Relaxed structures from a DFT study of the etch step (*O)2SnF2 + H2O(g) → (*O)SnF2(OH) + *OH (H2O breaking the Sn-O back bond; once the site has reacted with 1 HF; Sn in place of the reacting Si atom; the site also has a dative bond to *OH) on α-cristobalite SiO2(101) with 4.9 single silanols per nm²

They can include metastable forms, forms that only their symmetry keeps from distorting, and reference structures, such as a clean host or a free molecule. Many lattices were held, and may come from another functional. Learned potentials proposed many of the starting structures, and made any amorphous part.

A slab (2 F, 18 H, 64 O, 31 Si and 1 Sn atoms), relaxed in r2SCAN+rVV10 with the first 40 atoms held:
116
Lattice="12.8567 0 0 -2.0524 12.6918 0 0 0 25" pbc="T T F"
H 7.08 2.814 6
H 3.353 5.987 6
H -0.375 9.16 6
H 8.755 12.333 6
H 1.73 0.184 6.474
H 10.859 3.357 6.474
H 7.132 6.53 6.474
H 3.405 9.703 6.474
O 5.86 1.102 7.332
O 2.133 4.275 7.332
O 11.262 7.448 7.332
O 7.535 10.621 7.332
Si 6.589 2.542 7.355
Si 2.862 5.715 7.355
Si -0.866 8.888 7.355
Si 8.264 12.061 7.355
Si 2.254 0.295 7.843
O 9.267 0.518 7.774
Si 11.383 3.467 7.843
O 5.539 3.691 7.774
Si 7.656 6.64 7.843
O 1.812 6.864 7.774
Si 3.929 9.813 7.843
O 10.941 10.037 7.774
O 0 2.816 7.898
O 9.129 5.989 7.898
O 5.402 9.162 7.898
O 1.675 12.335 7.898
Si 5.232 0.017 8.345
O 2.383 1.84 8.29
Si 1.505 3.19 8.345
O 11.512 5.013 8.29
Si 10.634 6.363 8.345
O 7.785 8.186 8.29
Si 6.907 9.536 8.345
O 4.058 11.358 8.29
O 7.806 2.577 8.414
O 4.078 5.75 8.414
O 0.351 8.923 8.414
O 9.481 12.096 8.414
Si 9.106 1.721 8.847
Si 1.645 8.064 8.847
Si 10.778 11.238 8.844
O 10.409 2.674 8.869
Si 5.379 4.895 8.857
O 6.684 5.846 8.863
O 2.955 9.012 8.868
O -0.775 12.19 8.866
O 5.263 0.608 9.849
O 1.547 3.858 9.81
O 10.705 7.027 9.809
O 6.922 10.146 9.848
O 1.385 7.474 10.326
O 10.523 10.659 10.327
O 8.945 1.163 10.371
O 5.206 4.339 10.364
O 0.158 2.146 11.207
O 9.185 5.396 11.17
Si 10.032 6.773 11.241
O 1.707 11.631 11.217
Si 4.527 0.373 11.274
Si 0.903 3.585 11.256
O 5.543 8.418 11.258
Si 6.275 9.866 11.303
O 3.472 1.6 11.482
O -0.157 4.751 11.602
O 9.029 7.984 11.58
Si 9.536 1.488 11.829
Si 1.923 7.645 11.84
Si 11.085 10.843 11.831
O 5.303 11.054 11.754
Si 5.679 4.489 11.908
O 3.394 6.998 11.947
O -0.337 10.134 11.956
O 10.95 0.789 12.114
O 7.182 3.909 12.11
O 9.647 3.048 12.188
O -1.591 12.404 12.206
Si 8.709 4.368 12.325
O 2.061 9.203 12.251
Si 1.177 10.561 12.321
Si 12.525 1.105 12.35
O 2.061 3.626 12.383
O 5.75 6.034 12.386
O 11.17 6.743 12.383
Si 4.9 7.41 12.366
O 7.475 9.85 12.432
O 5.513 0.463 12.536
Si 3.346 2.68 12.688
Si -0.371 5.877 12.749
O 4.661 3.616 12.808
O 0.91 6.858 12.829
Si 8.856 9.049 12.776
O 10.044 10.132 12.84
O 8.451 0.861 12.936
Sn 4.85 12.069 13.381
H 8.407 1.34 13.782
O -0.095 1.764 13.817
O 8.902 5.035 13.796
O 4.99 8.096 13.833
H 6.959 10.512 13.816
O 1.226 11.209 13.808
H 4.424 8.869 13.998
H 0.821 1.728 14.139
O 2.958 1.942 14.089
H 9.813 5.106 14.12
O -0.74 5.17 14.168
O 8.73 8.375 14.237
H 3.442 1.135 14.304
H 8.381 7.478 14.301
F 3.813 10.621 14.27
H 2.038 10.986 14.291
H -0.338 4.315 14.359
O 6.515 11.136 14.455
F 6.906 0.5 14.968
H 6.197 10.618 15.207

A slab (2 F, 18 H, 64 O, 31 Si and 1 Sn atoms), relaxed in r2SCAN+rVV10 with the first 40 atoms held:
116
Lattice="12.8567 0 0 -2.0524 12.6918 0 0 0 25" pbc="T T F"
H 7.08 2.814 6
H 3.353 5.987 6
H -0.375 9.16 6
H 8.755 12.333 6
H 1.73 0.184 6.474
H 10.859 3.357 6.474
H 7.132 6.53 6.474
H 3.405 9.703 6.474
O 5.86 1.102 7.332
O 2.133 4.275 7.332
O 11.262 7.448 7.332
O 7.535 10.621 7.332
Si 6.589 2.542 7.355
Si 2.862 5.715 7.355
Si -0.866 8.888 7.355
Si 8.264 12.061 7.355
Si 2.254 0.295 7.843
O 9.267 0.518 7.774
Si 11.383 3.467 7.843
O 5.539 3.691 7.774
Si 7.656 6.64 7.843
O 1.812 6.864 7.774
Si 3.929 9.813 7.843
O 10.941 10.037 7.774
O 0 2.816 7.898
O 9.129 5.989 7.898
O 5.402 9.162 7.898
O 1.675 12.335 7.898
Si 5.232 0.017 8.345
O 2.383 1.84 8.29
Si 1.505 3.19 8.345
O 11.512 5.013 8.29
Si 10.634 6.363 8.345
O 7.785 8.186 8.29
Si 6.907 9.536 8.345
O 4.058 11.358 8.29
O 7.806 2.577 8.414
O 4.078 5.75 8.414
O 0.351 8.923 8.414
O 9.481 12.096 8.414
Si 9.113 1.737 8.827
O 2.943 9.024 8.849
O 10.419 2.668 8.864
Si 5.375 4.896 8.861
O 6.693 5.824 8.855
Si 1.648 8.064 8.854
Si 10.782 11.238 8.856
O -0.772 12.193 8.861
O 1.575 3.899 9.787
O 10.66 7.009 9.82
O 5.257 0.562 9.875
O 6.906 10.082 9.857
O 8.956 1.235 10.383
O 5.17 4.332 10.363
O 1.429 7.505 10.35
O 10.568 10.708 10.36
H 6.004 12.602 11.01
H 4.331 10.711 11.096
O 0.159 2.245 11.185
Si 0.926 3.67 11.235
Si 6.2 9.521 11.211
O 1.671 11.58 11.237
Si 4.419 0.355 11.252
Si 10.027 7.004 11.299
O 6.042 7.882 11.255
O 4.59 9.8 11.256
O 3.304 1.527 11.388
O 8.967 5.784 11.426
O -0.128 4.836 11.563
O 9.207 8.353 11.556
O 5.831 11.909 11.67
Si 9.615 1.766 11.774
O 9.781 3.354 11.773
Si 5.664 4.329 11.909
O 3.497 7.101 11.923
Si 1.993 7.664 11.865
Si 11.006 10.969 11.898
O 7.215 3.842 11.973
O 10.948 0.979 12.147
O -0.439 10.235 12.172
O -1.597 12.54 12.188
Si 8.679 4.461 12.274
Si 12.537 1.241 12.358
O 2.105 3.666 12.35
O 11.23 6.858 12.368
Si 5.047 7.247 12.387
O 1.961 9.203 12.351
O 7.233 9.878 12.427
Si 1.124 10.571 12.404
O 5.359 0.545 12.549
Si 3.284 2.586 12.629
O 5.604 5.755 12.634
O 4.713 3.324 12.741
Si -0.347 5.939 12.733
O 1.001 6.824 12.84
Si 8.702 9.292 12.783
O 9.832 10.457 12.882
O 8.51 1.437 13.004
Sn 4.96 12.55 13.293
O -0.07 1.912 13.815
H 8.515 2.044 13.764
O 5.194 8.029 13.801
O 8.827 4.61 13.881
H 4.866 8.938 13.871
O 1.326 11.299 13.853
O 2.834 1.829 14.003
F 4.445 10.824 14.03
H 0.849 1.85 14.134
O -0.754 5.2 14.124
H 3.201 0.947 14.161
H 9.666 4.951 14.222
O 8.636 8.501 14.19
H -0.35 4.344 14.308
H 2.106 11.01 14.342
H 7.759 8.196 14.453
F 7.131 0.646 15.03

A slab (2 F, 18 H, 64 O, 31 Si and 1 Sn atoms), relaxed in r2SCAN+rVV10 with the first 40 atoms held:
116
Lattice="12.8567 0 0 -2.0524 12.6918 0 0 0 25" pbc="T T F"
H 7.08 2.814 6
H 3.353 5.987 6
H -0.375 9.16 6
H 8.755 12.333 6
H 1.73 0.184 6.474
H 10.859 3.357 6.474
H 7.132 6.53 6.474
H 3.405 9.703 6.474
O 5.86 1.102 7.332
O 2.133 4.275 7.332
O 11.262 7.448 7.332
O 7.535 10.621 7.332
Si 6.589 2.542 7.355
Si 2.862 5.715 7.355
Si -0.866 8.888 7.355
Si 8.264 12.061 7.355
Si 2.254 0.294 7.843
O 9.266 0.518 7.774
Si 11.383 3.467 7.843
O 5.539 3.691 7.774
Si 7.656 6.64 7.843
O 1.812 6.864 7.774
Si 3.929 9.813 7.843
O 10.942 10.037 7.774
O 0 2.816 7.898
O 9.129 5.989 7.898
O 5.402 9.162 7.898
O 1.675 12.335 7.898
Si 5.232 0.017 8.345
O 2.383 1.84 8.29
Si 1.505 3.19 8.345
O 11.512 5.013 8.29
Si 10.634 6.363 8.345
O 7.785 8.186 8.29
Si 6.907 9.536 8.345
O 4.058 11.358 8.29
O 7.806 2.577 8.414
O 4.078 5.75 8.414
O 0.351 8.923 8.414
O 9.48 12.096 8.414
Si 9.104 1.726 8.827
O 10.412 2.671 8.868
Si 5.378 4.89 8.854
O 6.68 5.848 8.865
Si 1.646 8.065 8.855
O 2.957 9.014 8.868
Si 10.781 11.238 8.851
O -0.772 12.193 8.868
O 5.322 0.666 9.823
O 1.544 3.777 9.849
O 10.667 7.006 9.826
O 6.888 10.139 9.854
O 8.881 1.129 10.307
O 5.202 4.277 10.336
O 1.405 7.506 10.347
O 10.579 10.676 10.352
Si 4.702 0.374 11.277
O 0.125 2.102 11.32
Si 0.934 3.504 11.315
O 9.291 5.346 11.298
Si 10.096 6.747 11.31
O 2.06 11.568 11.286
O 5.813 8.294 11.401
Si 6.407 9.789 11.354
O 3.511 1.444 11.565
O -0.079 4.7 11.673
O 9.096 7.94 11.724
Si 9.498 1.371 11.768
O 3.514 6.973 11.797
Si 2.034 7.613 11.839
Si -1.645 10.837 11.836
Si 5.747 4.383 11.86
O -0.145 10.263 11.867
O 10.886 0.587 11.95
O 7.243 3.771 11.981
O 5.405 10.852 12.039
O 9.695 2.918 12.13
Si 8.754 4.23 12.342
O 2.153 9.147 12.337
Si 1.372 10.552 12.349
O -1.595 12.385 12.306
O 5.859 0.646 12.396
Si 12.401 1.02 12.367
O 2.115 3.478 12.425
O 5.819 5.902 12.366
O 11.311 6.755 12.375
Si 4.99 7.289 12.39
O 7.693 10.005 12.385
H 7.402 0.828 12.457
Si 3.429 2.577 12.723
O 8.363 0.707 12.781
O 4.733 3.524 12.784
Si -0.263 5.863 12.787
O 1.063 6.787 12.838
Si 8.974 9.086 12.856
O 10.296 10.005 12.867
H 5.839 0.19 13.282
Sn 6.215 11.474 13.748
O 12.423 1.713 13.839
O 1.482 11.184 13.843
O 8.807 4.744 13.869
O 4.793 7.846 13.879
H 1.13 12.071 13.997
O 3.285 1.745 14.119
H 9.64 5.072 14.228
O -0.624 5.209 14.23
H 5.39 8.487 14.298
O 8.7 8.46 14.309
H -0.28 4.328 14.412
H 11.979 1.222 14.539
F 7.888 12.034 14.518
O 4.589 12.205 14.616
H 7.969 8.84 14.816
F 6.268 9.817 14.842
H 3.538 2.181 14.937
H 4.072 11.509 15.042

A slab (2 F, 18 H, 64 O, 31 Si and 1 Sn atoms), relaxed in r2SCAN+rVV10 with the first 40 atoms held:
116
Lattice="12.8567 0 0 -2.0524 12.6918 0 0 0 25" pbc="T T F"
H 7.08 2.814 6
H 3.353 5.987 6
H -0.375 9.16 6
H 8.755 12.333 6
H 1.73 0.184 6.474
H 10.859 3.357 6.474
H 7.132 6.53 6.474
H 3.405 9.703 6.474
O 5.86 1.102 7.332
O 2.133 4.275 7.332
O 11.262 7.448 7.332
O 7.535 10.621 7.332
Si 6.589 2.542 7.355
Si 2.862 5.715 7.355
Si -0.866 8.888 7.355
Si 8.264 12.061 7.355
Si 2.254 0.295 7.843
O 9.267 0.518 7.774
Si 11.383 3.467 7.843
O 5.539 3.691 7.774
Si 7.656 6.64 7.843
O 1.812 6.864 7.774
Si 3.929 9.813 7.843
O 10.941 10.037 7.774
O 0 2.816 7.898
O 9.129 5.989 7.898
O 5.402 9.162 7.898
O 1.675 12.335 7.898
Si 5.232 0.017 8.345
O 2.383 1.84 8.29
Si 1.505 3.19 8.345
O 11.512 5.013 8.29
Si 10.634 6.363 8.345
O 7.785 8.186 8.29
Si 6.907 9.536 8.345
O 4.058 11.358 8.29
O 7.806 2.577 8.414
O 4.078 5.75 8.414
O 0.351 8.923 8.414
O 9.481 12.096 8.414
Si 9.114 1.725 8.842
Si 1.649 8.059 8.841
Si 10.779 11.24 8.845
O 10.408 2.686 8.86
Si 5.377 4.891 8.85
O 6.678 5.849 8.865
O 2.948 9.022 8.872
O -0.771 12.189 8.866
O 1.552 3.859 9.809
O 10.654 7.016 9.822
O 5.266 0.618 9.854
O 6.853 10.144 9.853
O 8.995 1.123 10.327
O 5.18 4.282 10.331
O 1.426 7.415 10.306
O 10.571 10.658 10.337
O 0.188 2.135 11.21
O 9.197 5.367 11.236
O 1.668 11.655 11.153
Si 4.509 0.394 11.26
Si 0.907 3.586 11.254
Si 9.998 6.771 11.276
O 5.456 8.447 11.318
Si 6.23 9.866 11.328
O 3.474 1.615 11.515
O -0.155 4.751 11.596
O 9.003 7.988 11.636
Si 9.521 1.382 11.835
Si 1.947 7.586 11.823
O 5.147 11.007 11.799
Si 5.709 4.438 11.854
Si 11.064 10.852 11.862
H 5.545 11.907 11.886
O 7.189 3.822 12.024
O 3.407 6.956 12.035
O 10.985 0.757 12.116
O 2.072 9.178 12.136
O -0.347 10.132 12.071
O 9.637 2.956 12.175
Si 1.198 10.518 12.181
O -1.556 12.404 12.235
Si 8.708 4.271 12.333
O 5.811 5.995 12.262
Si 12.536 1.107 12.359
O 2.066 3.641 12.381
O 11.173 6.753 12.386
Si 4.941 7.343 12.396
O 7.43 9.907 12.41
O 5.514 0.383 12.526
O 8.41 0.577 12.673
Si 3.351 2.713 12.719
Si -0.381 5.871 12.748
O 4.685 3.619 12.804
O 0.899 6.868 12.819
Si 8.775 9.1 12.799
O 10.017 10.139 12.849
H 8.426 0.314 13.618
O 1.558 11.225 13.662
O -0.072 1.781 13.82
O 8.807 4.886 13.828
O 5.162 7.863 13.909
H 0.845 1.763 14.141
O 2.971 2.015 14.132
Sn 3.717 11.932 14.066
H 9.688 5.053 14.187
O -0.705 5.16 14.17
H 4.654 8.631 14.215
H -0.364 4.269 14.314
O 8.669 8.458 14.276
H 7.943 7.848 14.443
H 1.283 10.735 14.449
H 3.614 1.469 14.618
F 3.734 10.061 14.62
O 5.499 12.248 14.845
H 5.859 11.422 15.19
F 4.753 0.256 15.372

A slab (2 F, 18 H, 64 O, 31 Si and 1 Sn atoms), relaxed in r2SCAN+rVV10 with the first 40 atoms held:
116
Lattice="12.8567 0 0 -2.0524 12.6918 0 0 0 25" pbc="T T F"
H 7.08 2.814 6
H 3.353 5.987 6
H -0.375 9.16 6
H 8.755 12.333 6
H 1.73 0.184 6.474
H 10.859 3.357 6.474
H 7.132 6.53 6.474
H 3.405 9.703 6.474
O 5.86 1.102 7.332
O 2.133 4.275 7.332
O 11.262 7.448 7.332
O 7.535 10.621 7.332
Si 6.589 2.542 7.355
Si 2.862 5.715 7.355
Si -0.866 8.888 7.355
Si 8.264 12.061 7.355
Si 2.254 0.295 7.843
O 9.267 0.518 7.774
Si 11.383 3.467 7.843
O 5.539 3.691 7.774
Si 7.656 6.64 7.843
O 1.812 6.864 7.774
Si 3.929 9.813 7.843
O 10.941 10.037 7.774
O 0 2.816 7.898
O 9.129 5.989 7.898
O 5.402 9.162 7.898
O 1.675 12.335 7.898
Si 5.232 0.017 8.345
O 2.383 1.84 8.29
Si 1.505 3.19 8.345
O 11.512 5.013 8.29
Si 10.634 6.363 8.345
O 7.785 8.186 8.29
Si 6.907 9.536 8.345
O 4.058 11.358 8.29
O 7.806 2.577 8.414
O 4.078 5.75 8.414
O 0.351 8.923 8.414
O 9.481 12.096 8.414
Si 5.383 4.898 8.845
Si 1.649 8.066 8.847
Si 10.776 11.24 8.847
Si 9.101 1.715 8.853
O 10.409 2.669 8.865
O 6.685 5.848 8.865
O 2.951 9.018 8.869
O -0.774 12.192 8.867
O 5.287 0.62 9.84
O 10.65 7.005 9.827
O 6.932 10.166 9.826
O 1.557 3.789 9.852
O 8.872 1.135 10.339
O 5.197 4.341 10.347
O 1.412 7.489 10.339
O 10.561 10.671 10.344
O 1.623 11.669 11.146
Si 4.511 0.38 11.221
O 5.502 8.449 11.2
O 0.087 2.147 11.279
Si 0.896 3.545 11.301
O 9.236 5.35 11.282
Si 10.006 6.773 11.289
Si 6.232 9.904 11.263
O 3.475 1.63 11.411
O -0.098 4.767 11.631
O 8.997 7.975 11.645
O 5.102 10.992 11.611
Si 9.384 1.345 11.859
Si 5.705 4.531 11.872
Si 1.935 7.668 11.859
Si 11.02 10.854 11.879
O 10.851 0.659 11.985
O 3.406 7.048 12.023
H 5.376 11.828 12.032
O 7.168 3.896 12.086
O -0.379 10.174 12.096
O 9.568 2.913 12.215
Si 1.161 10.59 12.239
Si 12.361 1.077 12.338
O 5.775 6.073 12.334
O 2.029 9.244 12.254
O -1.67 12.411 12.297
Si 8.709 4.276 12.38
O 11.198 6.771 12.386
Si 4.94 7.457 12.351
O 7.399 9.918 12.383
O 5.483 0.382 12.489
O 2.027 3.499 12.482
Si 3.413 2.683 12.629
O 4.641 3.702 12.771
Si -0.356 5.9 12.763
Si 8.724 9.098 12.793
O 8.386 0.562 12.853
O 0.916 6.898 12.851
O 9.987 10.113 12.859
H 7.827 0.99 13.535
O 1.379 11.394 13.699
O 12.498 1.812 13.798
O 5.136 8.11 13.824
O 8.839 4.867 13.882
O 3.464 1.72 13.994
H 4.796 9 13.998
H 9.71 5.142 14.19
O -0.675 5.175 14.185
H -0.418 4.248 14.256
O 8.577 8.448 14.265
Sn 5.144 0.026 14.38
H 7.722 8.058 14.476
H 0.991 11.011 14.497
H 12.162 1.327 14.558
F 3.98 11.006 14.628
O 6.589 1.296 14.839
H 3.124 2.031 14.84
H 6.832 1.297 15.771
F 4.07 0.013 15.992
